Relaxed crystal structures

Ni2PdTe4 (Fd-3m), relaxed in r2SCAN:
{"group": "Fd-3m", "origin": 2, "cell": {"a": 10.877}, "sites": [["Ni", "16c", 0, 0, 0], ["Pd", "8b", 0.375, 0.375, 0.375], ["Te", "32e", 0.237, 0.237, 0.237]]}

Ni2PdTe4 (Fd-3m), relaxed in PBEsol:
{"group": "Fd-3m", "origin": 2, "cell": {"a": 10.759}, "sites": [["Ni", "16c", 0, 0, 0], ["Pd", "8b", 0.375, 0.375, 0.375], ["Te", "32e", 0.2367, 0.2367, 0.2367]]}
